Relaxed structures from a DFT study of interstitial F in a stack of amorphous HfO2 between TiN(001) electrodes with 5.2 more O per nm²

They can include metastable forms and reference structures, such as a clean host or a free molecule. Learned potentials proposed many of the starting structures, and made any amorphous part.

A periodic cell (FHf53N65O118Ti65), relaxed in r2SCAN:
302
Lattice="10.79 0 0 0 10.79 0 0.7237 -0.3621 28.615" pbc="T T T"
Ti 10.081 3.135 0.03
Ti 2.526 8.179 0.041
Ti 4.331 10.673 -0.001
N 3.889 1.912 0.105
N 5.542 4.396 0.149
N 9.672 5.213 0.055
N 3.007 6.067 0.057
N 7.199 6.881 0.102
N 0.504 7.721 0.109
N 4.746 8.574 0.13
N 8.846 9.376 0.091
N 6.341 0.259 0.185
N 10.463 1.094 0.204
N 7.981 2.727 0.209
N 1.352 3.546 0.167
N 3.454 3.965 2.132
N 5.123 6.481 2.149
Ti 0.452 7.783 2.142
N 2.597 8.152 2.14
N 4.266 10.632 2.149
Ti 6.379 0.28 2.213
N 8.408 0.665 2.196
Ti 10.441 1.046 2.214
N 1.772 1.492 2.159
Ti 3.906 1.911 2.199
N 5.938 2.314 2.196
Ti 7.969 2.715 2.214
N 10.065 3.15 2.177
Ti 1.384 3.527 2.218
Ti 5.539 4.371 2.202
N 7.601 4.808 2.175
Ti 9.648 5.242 2.217
N 0.94 5.638 2.175
Ti 3.035 6.031 2.152
Ti 7.202 6.891 2.205
N 9.225 7.306 2.153
Ti 4.725 8.561 2.177
N 6.771 8.975 2.167
Ti 8.843 9.402 2.195
N 0.09 9.823 2.195
Ti 2.119 10.24 2.169
N 3.191 5.933 4.119
N 0.357 7.845 4.136
Ti 0.897 5.579 4.231
Ti 2.657 8.231 4.179
N 6.343 0.251 4.343
N 10.481 1.081 4.337
Ti 1.775 1.484 4.298
N 3.86 1.903 4.317
Ti 5.935 2.304 4.349
N 8 2.736 4.34
Ti 10.073 3.153 4.304
N 1.361 3.571 4.332
Ti 3.447 3.954 4.271
N 5.533 4.378 4.309
Ti 7.616 4.805 4.322
N 9.674 5.235 4.326
Ti 5.113 6.466 4.317
N 7.175 6.892 4.298
Ti 9.232 7.317 4.326
N 4.673 8.552 4.314
Ti 6.731 8.978 4.317
N 8.809 9.397 4.32
Ti 10.887 9.814 4.346
N 2.186 10.215 4.306
Ti 4.265 10.632 4.28
Ti 8.411 0.676 4.362
F 1.795 6.92 5.402
Ti 5.532 4.346 6.412
Ti 7.184 6.901 6.408
Ti 8.795 9.418 6.445
N 4.28 10.653 6.438
Ti 6.33 0.266 6.47
N 8.408 0.671 6.505
Ti 10.486 1.092 6.457
N 1.776 1.505 6.489
Ti 3.857 1.916 6.462
N 5.93 2.309 6.496
Ti 7.998 2.708 6.455
N 10.068 3.136 6.469
Ti 1.353 3.533 6.464
N 3.437 3.968 6.466
N 7.59 4.804 6.475
Ti 9.678 5.183 6.475
Ti 3.064 5.919 6.54
N 5.078 6.466 6.452
N 9.26 7.319 6.504
Ti 4.677 8.616 6.454
N 6.742 8.977 6.494
N 10.907 9.803 6.516
Ti 2.224 10.27 6.475
Ti 0.454 7.802 6.588
N 0.852 5.469 6.68
N 2.714 8.351 6.687
N 10.515 1.1 8.54
N 3.838 1.925 8.517
N 7.988 2.742 8.522
N 5.551 4.355 8.524
N 9.612 5.221 8.519
N 3.025 5.979 8.465
Ti 5.157 6.409 8.549
N 7.175 6.889 8.47
N 6.329 0.25 8.592
N 1.384 3.541 8.606
N 0.521 7.786 8.552
N 4.678 8.576 8.566
N 8.791 9.398 8.573
N 2.217 10.275 8.558
Ti 7.636 4.809 8.709
Ti 0.959 5.554 8.743
Ti 9.161 7.36 8.685
Ti 2.687 8.249 8.659
Ti 10.906 9.878 8.706
Ti 8.403 0.661 8.843
Ti 5.951 2.323 8.827
Ti 6.666 8.945 8.822
Ti 1.766 1.521 8.886
Ti 10.051 3.137 8.921
Ti 3.441 3.941 8.907
Ti 4.257 -0.057 9.055
O 5.071 6.142 10.379
O 0.646 5.803 10.52
O 2.653 7.954 10.542
O 8.612 0.837 10.573
O 5.728 2.437 10.612
O 9.954 3.397 10.626
O 7.64 4.911 10.598
O 9.322 7.38 10.585
O 6.413 8.549 10.623
O 11.052 9.804 10.557
O 3.703 3.84 10.684
O 4.169 0.245 10.755
O 1.845 1.479 10.752
Hf 0.65 7.84 11.312
Hf 5.79 4.409 11.36
Hf 9.627 5.24 11.613
Hf 4.374 7.585 11.629
Hf 3.74 2.018 11.995
Hf 7.953 8.442 11.96
Hf 0.975 0.196 12.127
O 7.371 10.397 12.425
Hf 8.425 1.362 12.498
O 7.274 2.945 12.581
O 10.902 6.56 12.737
O 9.753 8.915 12.714
O 1.603 9.122 12.676
O 5.485 6.089 12.756
O 8.305 6.492 12.843
O 2.986 6.801 12.892
O 10.423 1.38 13.006
O 4.531 9.009 12.993
O 2.386 3.454 13.052
O 4.836 3.639 13.053
O 2.538 0.845 13.198
O 9.99 4.165 13.197
O 4.969 1.149 13.602
O 6.985 8.294 13.762
Hf 3.373 5.134 13.94
Hf 6.096 10.133 14.039
Hf 0.672 3.294 14.142
Hf 9.758 7.455 14.167
Hf 2.827 8.613 14.274
Hf 6.275 2.796 14.444
Hf 6.641 6.317 14.449
O 7.513 1.096 14.478
O 7.387 4.477 14.73
O 1.608 4.944 14.998
O 0.808 7.81 14.993
Hf 3.317 0.945 15.218
O 4.911 5.228 15.263
O 4.383 9.855 15.269
O 1.879 10.123 15.281
O 3.207 7.023 15.522
O 9.256 8.894 15.523
O 1.707 2.11 15.599
O 8.548 6.481 15.573
O 10.157 3.319 15.832
O 10.096 0.664 15.873
O 4.761 2.398 15.889
O 6.836 9.943 16.017
O 6.183 7.333 16.21
Hf 11 9.568 16.31
Hf 8.702 4.525 16.382
Hf 8.202 0.73 16.541
O 7.376 2.713 16.453
Hf 1.374 6.485 16.555
Hf 4.567 6.391 17.102
Hf 7.894 8.22 17.063
O 3.547 0.431 17.218
Hf 11.153 2.01 17.159
O 10.485 5.524 17.179
Hf 5.085 9.82 17.32
O 0.626 8.04 17.554
Hf 5.672 2.745 17.705
O 4.028 8.242 17.741
O 8.99 9.896 17.765
O 0.783 0.076 17.865
O 6.452 0.784 17.922
O 5.772 4.753 17.864
O 2.733 5.797 17.893
O 9.347 1.679 18.142
O 8.409 4.321 18.349
O 8.184 6.69 18.311
O 6.516 8.869 18.51
O 1.748 2.238 18.619
Hf 2.644 0.423 19.052
Hf 9.957 5.903 19.102
O 4.519 2.036 19.241
O 10.681 3.935 19.421
O 4.927 6.465 19.385
Hf 10.082 10.489 19.427
O 4.552 10.243 19.455
Hf 6.872 5.476 19.604
O 6.812 2.838 19.657
Hf 8.88 2.855 19.86
O 9.681 8.373 19.877
Hf 6.283 0.656 20.001
Hf 2.921 6.105 20.015
O 0.922 6.535 20.006
O 1.318 9.905 19.986
O 2.952 4.106 20.161
Hf 5.25 8.357 20.246
O 8.315 0.659 20.342
O 10.59 1.514 20.477
Hf 1.269 2.971 20.595
O 8.682 5.071 20.631
O 7.143 7.288 20.598
O 3.058 8.012 20.782
O 2.653 1.36 20.866
Hf 4.47 3.034 21.03
Hf 0.781 8.318 21.076
O 5.668 4.654 21.329
O 6.421 9.751 21.276
Hf 8.489 8.475 21.616
O 10.162 9.9 21.574
O 5.521 1.426 21.76
O 8.907 2.883 21.965
O 0.598 4.304 22.033
O 2.992 5.907 22.14
O 9.878 7.141 22.137
O 5.218 7.418 22.149
Hf 9.575 0.965 22.355
O 3.856 9.993 22.39
O 3.072 2.985 22.593
Hf 9.439 4.995 22.652
Hf 2.721 0.817 22.861
O 0.701 1.408 22.993
O 1.403 8.363 23.017
O 8.155 10.306 22.951
Hf 3.472 7.858 23.057
Hf 5.783 -0.183 23.168
Hf 5.865 5.615 23.157
O 7.731 5.979 23.197
Hf 2.015 4.729 23.462
O 4.224 1.124 24.227
O 6.411 3.757 24.221
O 10.9 5.731 24.175
O 6.822 1.106 24.396
O 9.295 3.882 24.402
O 3.952 4.533 24.395
O 6.591 9.174 24.428
O 9.438 1.185 24.52
O 1.851 -0.055 24.553
O 2.413 6.62 24.606
O 4.959 6.814 24.56
O 9.654 8.833 24.591
Hf 11.219 7.711 24.746
O 4.057 9.106 24.653
O 1.222 3.347 24.839
Hf 4.858 2.825 25.075
Hf 8.306 10.169 25.102
Hf 11.398 1.453 25.202
Hf 7.913 2.622 25.218
Hf 10.496 4.604 25.935
Hf 5.591 8.273 25.934
Hf 3.674 5.79 26.058
Hf 2.961 9.938 26.077
O 1.23 8.838 26.341
O 6.221 2.521 26.538
O 10.159 6.663 26.537
O 10.236 -0.195 26.717
O 8.077 0.999 26.732
O 2.266 1.054 26.717
O 4.021 3.772 26.733
O 8.477 4.201 26.712
O 1.688 5.247 26.73
O 7.51 8.82 26.71
O 10.634 2.668 26.785
O 5.703 6.249 26.764
O 3.595 7.818 26.781
O 4.955 10.158 26.765
Ti 11.358 9.542 28.025
Ti 9.139 0.392 28.2
Ti 6.732 1.904 28.203
Ti 9.99 6.886 28.337
Ti 8.293 4.425 28.499
Ti 7.525 8.626 28.535
Ti 2.446 1.146 28.555
Ti 4.186 3.566 28.563
Ti 1.667 5.248 28.562
Ti 5.897 6.11 28.553
N 2.826 9.857 28.607

A periodic cell (FHf53N65O118Ti65), relaxed in r2SCAN:
302
Lattice="10.79 0 0 0 10.79 0 0.7237 -0.3621 28.615" pbc="T T T"
Ti 10.082 3.135 0.032
Ti 2.509 8.158 0.035
N 2.097 10.215 -0.001
N 6.318 0.261 0.135
N 3.881 1.919 0.097
N 9.675 5.21 0.066
N 2.999 6.073 0.087
N 7.201 6.878 0.095
N 0.519 7.707 0.138
N 4.747 8.57 0.124
N 8.863 9.366 0.055
N 10.464 1.095 0.205
N 7.989 2.725 0.204
N 1.357 3.547 0.181
N 5.537 4.406 0.159
Ti 6.401 0.325 2.136
N 2.599 8.142 2.143
N 6.779 8.963 2.143
Ti 8.911 9.371 2.141
N 4.237 10.628 2.127
N 8.429 0.667 2.21
Ti 10.474 1.049 2.218
N 1.773 1.495 2.164
Ti 3.875 1.922 2.203
N 5.928 2.345 2.166
Ti 7.972 2.756 2.211
N 10.08 3.161 2.187
Ti 1.372 3.557 2.238
N 3.44 3.99 2.158
Ti 5.524 4.383 2.202
N 7.603 4.813 2.174
Ti 9.673 5.24 2.232
N 0.95 5.638 2.175
Ti 3.016 6.051 2.209
N 5.103 6.479 2.163
Ti 7.219 6.857 2.197
N 9.258 7.288 2.154
Ti 0.507 7.73 2.198
Ti 4.683 8.562 2.165
N 0.127 9.799 2.201
Ti 2.118 10.218 2.177
N 6.172 0.356 4.075
Ti 6.708 8.907 4.145
N 8.965 9.297 4.144
Ti 8.464 0.697 4.298
N 10.48 1.079 4.346
Ti 1.768 1.488 4.308
N 3.845 1.916 4.314
Ti 5.934 2.312 4.324
N 8.004 2.723 4.346
Ti 10.073 3.143 4.317
N 1.367 3.569 4.34
Ti 3.443 3.983 4.296
N 5.515 4.388 4.318
Ti 7.597 4.816 4.333
N 9.667 5.234 4.323
Ti 0.943 5.637 4.317
N 3.026 6.059 4.305
Ti 5.109 6.481 4.329
N 7.176 6.902 4.311
Ti 9.245 7.316 4.334
N 0.544 7.719 4.318
Ti 2.638 8.149 4.297
N 4.696 8.561 4.312
Ti 0.123 9.802 4.35
N 2.19 10.214 4.301
Ti 4.253 10.634 4.252
F 7.473 10.185 5.441
Ti 1.388 3.568 6.434
Ti 5.512 4.341 6.423
Ti 9.686 5.219 6.433
Ti 2.994 6.018 6.401
Ti 0.527 7.726 6.433
Ti 2.219 10.243 6.444
Ti 10.511 1.122 6.487
N 1.787 1.509 6.485
Ti 3.847 1.91 6.454
N 5.938 2.286 6.508
Ti 8.025 2.705 6.5
N 10.095 3.172 6.474
N 3.443 3.971 6.459
N 7.595 4.807 6.483
N 0.948 5.642 6.47
N 5.088 6.444 6.452
Ti 7.191 6.902 6.456
N 9.244 7.338 6.504
N 2.606 8.135 6.471
Ti 4.673 8.566 6.461
N 10.907 9.808 6.518
N 4.285 10.622 6.45
Ti 8.879 9.399 6.609
Ti 6.238 0.28 6.713
N 8.54 0.794 6.711
N 6.617 8.804 6.823
N 3.831 1.922 8.524
N 5.545 4.339 8.521
N 9.655 5.25 8.492
N 2.998 6.015 8.454
Ti 5.088 6.373 8.546
N 7.184 6.835 8.52
N 2.225 10.237 8.514
N 6.301 0.255 8.632
N 10.564 1.119 8.575
N 8.002 2.766 8.562
N 1.391 3.579 8.565
N 0.551 7.746 8.565
Ti 2.66 8.116 8.649
N 4.614 8.52 8.585
N 8.841 9.38 8.578
Ti 7.639 4.827 8.718
Ti 0.971 5.638 8.745
Ti 9.232 7.316 8.694
Ti 10.991 9.835 8.699
Ti 6.634 8.842 8.813
Ti 8.495 0.716 8.865
Ti 1.759 1.541 8.878
Ti 5.931 2.353 8.867
Ti 10.09 3.184 8.912
Ti 3.415 3.958 8.889
Ti 4.193 -0.079 9.068
O 5.011 6.095 10.375
O 0.691 5.795 10.515
O 2.663 7.968 10.524
O 8.676 0.842 10.613
O 5.703 2.432 10.645
O 9.993 3.435 10.616
O 7.643 4.906 10.612
O 9.341 7.372 10.593
O 0.29 9.795 10.552
O 1.837 1.487 10.744
O 3.677 3.825 10.666
O 6.344 8.46 10.696
O 4.131 0.229 10.762
Hf 0.67 7.844 11.319
Hf 5.784 4.425 11.37
Hf 9.635 5.244 11.628
Hf 4.426 7.613 11.598
Hf 3.727 2.037 11.994
Hf 7.944 8.439 11.96
Hf 0.971 0.203 12.124
O 7.359 10.396 12.415
Hf 8.431 1.353 12.526
O 7.277 2.932 12.592
O 5.524 6.112 12.734
O 10.91 6.558 12.736
O 9.758 8.924 12.712
O 1.613 9.13 12.673
O 8.315 6.495 12.847
O 3.009 6.814 12.881
O 10.436 1.392 13.027
O 2.378 3.464 13.047
O 4.54 9.012 13.005
O 4.829 3.657 13.053
O 2.529 0.857 13.196
O 9.982 4.165 13.207
O 4.962 1.158 13.605
O 7.008 8.302 13.776
Hf 3.356 5.152 13.94
Hf 6.095 10.133 14.043
Hf 0.669 3.284 14.142
Hf 9.758 7.468 14.164
Hf 2.839 8.611 14.264
Hf 6.27 2.798 14.445
Hf 6.646 6.322 14.448
O 7.504 1.087 14.488
O 7.385 4.48 14.731
O 1.599 4.946 14.996
O 0.808 7.812 14.989
Hf 3.317 0.946 15.216
O 4.91 5.242 15.247
O 4.386 9.86 15.273
O 1.884 10.123 15.273
O 3.202 7.021 15.517
O 9.26 8.898 15.529
O 1.706 2.112 15.601
O 8.549 6.486 15.573
O 10.157 3.32 15.835
O 10.094 0.666 15.876
O 4.755 2.406 15.89
O 6.836 9.939 16.024
O 6.181 7.336 16.211
Hf 11.008 9.572 16.305
Hf 8.701 4.528 16.379
Hf 8.2 0.728 16.546
O 7.374 2.713 16.45
Hf 1.37 6.488 16.553
Hf 4.565 6.392 17.096
Hf 7.894 8.221 17.063
O 3.547 0.433 17.218
Hf 11.151 2.014 17.161
O 10.482 5.528 17.18
Hf 5.084 9.82 17.32
O 0.631 8.047 17.552
Hf 5.671 2.747 17.702
O 4.025 8.242 17.739
O 8.984 9.897 17.771
O 0.782 0.077 17.864
O 6.45 0.785 17.922
O 5.77 4.754 17.856
O 2.731 5.798 17.889
O 9.345 1.678 18.145
O 8.408 4.32 18.346
O 8.179 6.687 18.31
O 6.513 8.868 18.512
O 1.747 2.236 18.62
Hf 2.641 0.42 19.048
Hf 9.955 5.902 19.102
O 4.519 2.037 19.24
O 10.68 3.934 19.421
O 4.926 6.464 19.382
Hf 10.08 10.489 19.425
O 4.549 10.243 19.454
Hf 6.871 5.474 19.597
O 6.811 2.842 19.654
Hf 8.879 2.856 19.859
O 9.679 8.365 19.874
Hf 6.28 0.658 19.997
Hf 2.92 6.104 20.008
O 0.921 6.533 20.002
O 1.314 9.903 19.984
O 2.951 4.106 20.151
Hf 5.248 8.356 20.243
O 8.312 0.662 20.343
O 10.589 1.514 20.477
Hf 1.271 2.968 20.596
O 8.678 5.07 20.63
O 7.141 7.285 20.597
O 3.057 8.011 20.78
O 2.652 1.351 20.863
Hf 4.465 3.034 21.025
Hf 0.778 8.315 21.072
O 5.665 4.652 21.327
O 6.418 9.753 21.272
Hf 8.486 8.468 21.611
O 10.155 9.897 21.571
O 5.519 1.428 21.757
O 8.903 2.883 21.965
O 0.591 4.304 22.028
O 2.99 5.903 22.136
O 9.877 7.139 22.136
O 5.217 7.416 22.149
Hf 9.571 0.964 22.349
O 3.856 9.993 22.394
O 3.048 2.987 22.574
Hf 9.438 4.992 22.649
Hf 2.714 0.816 22.859
O 0.696 1.402 22.992
O 1.401 8.36 23.014
O 8.148 10.304 22.95
Hf 3.468 7.851 23.052
Hf 5.78 -0.179 23.157
Hf 5.868 5.614 23.151
O 7.731 5.981 23.195
Hf 2.01 4.723 23.456
O 4.214 1.133 24.223
O 6.407 3.76 24.225
O 10.897 5.73 24.172
O 6.81 1.112 24.394
O 9.295 3.881 24.4
O 3.941 4.515 24.395
O 6.576 9.176 24.423
O 9.432 1.184 24.509
O 1.846 -0.059 24.553
O 2.41 6.612 24.602
O 4.959 6.801 24.559
O 9.651 8.831 24.594
Hf 11.217 7.707 24.739
O 4.04 9.088 24.655
O 1.215 3.345 24.837
Hf 4.86 2.82 25.085
Hf 8.295 10.164 25.092
Hf 11.389 1.443 25.203
Hf 7.914 2.622 25.212
Hf 10.501 4.601 25.932
Hf 5.585 8.265 25.931
Hf 3.672 5.779 26.051
Hf 2.955 9.932 26.072
O 1.229 8.826 26.344
O 6.23 2.522 26.546
O 10.175 6.657 26.539
O 10.271 -0.169 26.7
O 8.094 0.995 26.71
O 2.27 1.051 26.72
O 4.029 3.775 26.746
O 8.482 4.202 26.71
O 1.694 5.241 26.737
O 7.504 8.806 26.698
O 10.643 2.67 26.79
O 5.689 6.241 26.772
O 3.588 7.804 26.786
O 4.942 10.15 26.755
Ti 11.377 9.549 28.02
Ti 9.152 0.406 28.167
Ti 6.717 1.921 28.216
Ti 10.013 6.88 28.338
Ti 8.294 4.434 28.494
Ti 7.524 8.604 28.528
Ti 2.45 1.156 28.555
Ti 4.175 3.579 28.584
Ti 1.678 5.249 28.569
Ti 5.881 6.113 28.565
Ti 5.047 10.32 28.6

A periodic cell (FHf53N65O118Ti65), relaxed in r2SCAN:
302
Lattice="10.79 0 0 0 10.79 0 0.7237 -0.3621 28.615" pbc="T T T"
Ti 10.108 3.144 0.048
Ti 2.506 8.2 0.049
Ti 4.311 10.704 0.011
N 3.889 1.936 0.109
N 9.683 5.237 0.066
N 3.005 6.095 0.091
N 7.206 6.909 0.112
N 0.517 7.746 0.145
N 4.755 8.595 0.139
N 8.859 9.407 0.099
N 6.336 0.285 0.199
N 10.474 1.116 0.212
N 7.994 2.749 0.218
N 1.367 3.567 0.182
N 5.549 4.421 0.173
N 1.785 1.51 2.086
N 2.602 8.18 2.137
Ti 6.374 0.319 2.211
N 8.425 0.693 2.206
N 5.937 2.345 2.208
Ti 7.991 2.734 2.217
N 10.093 3.18 2.188
N 3.45 4.001 2.168
Ti 5.535 4.386 2.205
N 7.61 4.84 2.172
Ti 9.691 5.263 2.221
N 0.956 5.67 2.167
Ti 3.005 6.077 2.195
N 5.112 6.505 2.164
Ti 7.222 6.92 2.196
N 9.257 7.338 2.161
Ti 0.498 7.796 2.189
Ti 4.694 8.607 2.187
N 6.782 9.003 2.169
Ti 8.881 9.448 2.191
N 0.114 9.841 2.219
Ti 2.131 10.293 2.234
N 4.26 10.657 2.166
Ti 10.518 1.099 2.259
Ti 3.849 1.916 2.256
Ti 1.405 3.513 2.268
N 6.321 0.286 4.317
N 10.441 1.104 4.337
N 3.915 1.96 4.325
N 8.04 2.781 4.311
Ti 10.153 3.154 4.3
N 1.361 3.655 4.332
Ti 3.413 3.966 4.296
N 5.526 4.429 4.297
Ti 7.616 4.87 4.3
N 9.68 5.265 4.293
Ti 0.934 5.723 4.278
N 3.037 6.066 4.285
Ti 5.122 6.497 4.298
N 7.187 6.923 4.269
Ti 9.247 7.356 4.314
N 0.533 7.785 4.304
Ti 2.64 8.124 4.254
N 4.685 8.591 4.277
Ti 6.753 8.984 4.319
N 8.841 9.425 4.286
Ti 0.152 9.899 4.342
N 2.203 10.198 4.298
Ti 4.211 10.7 4.283
Ti 8.385 0.68 4.351
Ti 5.973 2.38 4.352
Ti 2.226 10.107 6.307
Ti 6.374 0.307 6.421
Ti 10.359 1.139 6.373
Ti 3.988 1.978 6.364
Ti 8.01 2.802 6.404
N 10.12 3.193 6.435
Ti 1.363 3.751 6.356
Ti 5.521 4.419 6.383
N 7.603 4.861 6.447
Ti 9.681 5.248 6.38
Ti 3.029 6.1 6.388
N 5.11 6.508 6.412
Ti 7.197 6.918 6.354
N 9.259 7.353 6.447
Ti 0.538 7.74 6.411
N 2.61 8.166 6.44
Ti 4.678 8.599 6.359
N 6.756 9.002 6.425
Ti 8.839 9.433 6.374
N 4.258 10.689 6.449
N 8.42 0.717 6.488
F 1.771 1.564 6.477
N 5.944 2.372 6.479
N 3.44 4.004 6.452
N 0.956 5.69 6.453
N 10.913 9.867 6.458
N 2.101 10.331 8.342
N 9.658 5.295 8.447
N 3.035 6.066 8.439
N 7.195 6.929 8.438
N 4.662 8.583 8.435
N 10.52 1.162 8.536
N 3.804 1.959 8.459
N 8.021 2.804 8.466
N 1.405 3.596 8.529
N 5.562 4.436 8.548
Ti 5.122 6.477 8.5
Ti 6.755 8.934 8.498
N 8.816 9.438 8.476
Ti 4.189 -0.058 8.644
N 6.329 0.299 8.617
Ti 5.971 2.453 8.637
Ti 7.663 4.895 8.635
Ti 9.208 7.367 8.583
N 0.544 7.799 8.554
Ti 10.773 9.881 8.595
Ti 8.474 0.77 8.676
Ti 0.977 5.675 8.708
Ti 2.693 8.253 8.66
Ti 10.1 3.204 8.825
Ti 3.426 4.007 8.786
Ti 1.814 1.613 8.996
N 2.617 10.165 9.624
O 5.233 6.359 10.398
O 6.542 9.002 10.422
O 9.995 3.427 10.538
O 0.626 5.775 10.482
O 9.256 7.394 10.535
O 2.583 7.722 10.522
O 10.906 9.826 10.517
Ti 6.317 0.232 10.631
O 8.308 0.765 10.576
O 5.924 2.398 10.557
O 3.79 3.902 10.632
O 7.645 4.889 10.567
O 1.99 1.722 10.828
O 4.542 0.339 10.855
Hf 0.599 7.852 11.145
Hf 5.737 4.474 11.206
Hf 9.612 5.219 11.556
Hf 4.155 7.442 11.726
Hf 1.159 0.177 11.944
Hf 7.84 8.305 11.859
Hf 3.826 2.057 12.04
O 7.023 10.388 12.341
Hf 8.606 0.995 12.625
O 10.752 6.715 12.632
O 1.504 9.079 12.606
O 7.622 2.61 12.722
O 5.288 5.977 12.808
O 8.204 6.437 12.788
O 9.367 9.091 12.777
O 10.607 1.291 12.91
O 5.066 3.528 12.96
O 2.806 6.707 12.964
O 4.391 8.938 12.972
O 10.122 4.216 13.145
O 2.651 0.748 13.161
O 2.539 3.379 13.161
O 5.025 1.077 13.657
O 6.849 8.203 13.702
Hf 3.411 5.087 13.985
Hf 0.705 3.269 14.141
Hf 9.64 7.504 14.133
Hf 5.996 9.996 14.132
Hf 2.697 8.584 14.282
Hf 6.42 2.603 14.391
O 7.57 0.78 14.508
Hf 6.578 6.232 14.461
O 7.344 4.408 14.708
O 1.614 4.904 15.001
O 0.71 7.784 14.968
Hf 3.319 0.921 15.226
O 4.875 5.2 15.329
O 4.311 9.782 15.287
O 1.819 10.1 15.283
O 8.527 6.425 15.518
O 3.16 7.024 15.536
O 9.172 8.887 15.546
O 1.709 2.066 15.6
O 10.166 3.269 15.777
O 10.081 0.625 15.868
O 4.801 2.34 15.875
O 6.754 9.833 16.088
O 6.173 7.246 16.223
Hf 8.704 4.466 16.348
Hf 10.953 9.528 16.323
O 7.415 2.6 16.38
Hf 1.338 6.443 16.537
Hf 8.194 0.609 16.575
Hf 4.53 6.355 17.143
Hf 7.847 8.16 17.111
O 3.518 0.4 17.221
Hf 11.139 1.963 17.158
O 10.46 5.459 17.16
Hf 5.04 9.784 17.369
O 0.577 7.985 17.543
Hf 5.693 2.707 17.684
O 3.991 8.206 17.765
O 8.976 9.838 17.79
O 0.762 0.03 17.863
O 6.454 0.742 17.942
O 5.759 4.713 17.879
O 2.685 5.77 17.892
O 9.345 1.625 18.148
O 8.398 4.247 18.307
O 8.171 6.627 18.327
O 6.481 8.805 18.536
O 1.711 2.195 18.633
Hf 2.61 0.392 19.058
Hf 9.951 5.834 19.099
O 4.515 2.029 19.214
O 10.673 3.902 19.44
O 4.892 6.429 19.396
O 4.533 10.223 19.468
Hf 10.066 10.466 19.454
Hf 6.847 5.433 19.622
O 6.806 2.813 19.667
Hf 8.872 2.82 19.865
O 9.635 8.382 19.896
Hf 6.266 0.64 20.024
Hf 2.882 6.084 20.031
O 0.885 6.521 20.009
O 1.29 9.877 19.998
O 2.921 4.083 20.142
Hf 5.221 8.324 20.282
O 8.297 0.636 20.352
O 10.575 1.49 20.492
Hf 1.262 2.937 20.649
O 8.662 5.031 20.617
O 7.114 7.25 20.612
O 3.038 7.994 20.791
O 2.653 1.327 20.862
Hf 4.442 3.016 21.012
Hf 0.744 8.294 21.105
O 5.645 4.627 21.339
O 6.402 9.727 21.29
Hf 8.455 8.459 21.626
O 10.147 9.883 21.606
O 5.49 1.412 21.765
O 8.893 2.866 21.971
O 0.573 4.303 22.043
O 2.969 5.892 22.141
O 9.847 7.118 22.129
O 5.193 7.392 22.166
Hf 9.564 0.953 22.375
O 3.843 9.977 22.399
O 3.002 2.987 22.546
Hf 9.423 4.984 22.666
Hf 2.71 0.804 22.87
O 0.696 1.411 22.989
O 1.384 8.34 23.032
O 8.128 10.311 22.963
Hf 3.453 7.851 23.079
Hf 5.77 -0.195 23.199
Hf 5.841 5.588 23.177
O 7.707 5.958 23.195
Hf 1.995 4.724 23.477
O 4.205 1.144 24.225
O 6.402 3.751 24.249
O 10.887 5.737 24.188
O 6.801 1.101 24.427
O 9.29 3.881 24.415
O 3.938 4.507 24.396
O 6.593 9.157 24.438
O 1.839 -0.069 24.549
O 9.432 1.183 24.527
O 2.411 6.617 24.616
O 4.954 6.801 24.577
O 9.653 8.837 24.599
O 4.069 9.111 24.659
O 1.213 3.348 24.848
Hf 11.213 7.713 24.794
Hf 4.859 2.819 25.119
Hf 8.3 10.169 25.119
Hf 11.396 1.448 25.223
Hf 7.914 2.62 25.243
Hf 10.495 4.613 25.957
Hf 5.591 8.274 25.959
Hf 3.678 5.788 26.071
Hf 2.963 9.949 26.084
O 1.236 8.85 26.362
O 6.234 2.532 26.571
O 10.177 6.682 26.558
O 10.263 -0.163 26.72
O 8.09 1.003 26.741
O 2.272 1.067 26.694
O 8.482 4.217 26.725
O 1.693 5.259 26.745
O 7.512 8.838 26.723
O 10.641 2.68 26.799
O 4.035 3.795 26.76
O 5.697 6.26 26.789
O 3.594 7.823 26.792
O 4.959 10.167 26.771
Ti 11.381 9.584 28.05
Ti 9.158 0.42 28.208
Ti 6.729 1.924 28.243
Ti 10.016 6.913 28.369
Ti 8.3 4.45 28.515
Ti 2.467 1.177 28.552
Ti 4.18 3.581 28.607
Ti 1.685 5.261 28.585
Ti 5.883 6.139 28.589
Ti 7.527 8.651 28.551
N 2.832 9.88 28.601
